Relaxed crystal structures

Cr2RhPt2 (I4/mmm), relaxed in r2SCAN:
{"group": "I4/mmm", "cell": {"a": 2.727, "c": 19.046}, "sites": [["Rh", "2a", 0, 0, 0], ["Cr", "4e", 0, 0, 0.4037], ["Pt", "4e", 0, 0, 0.1938]]}
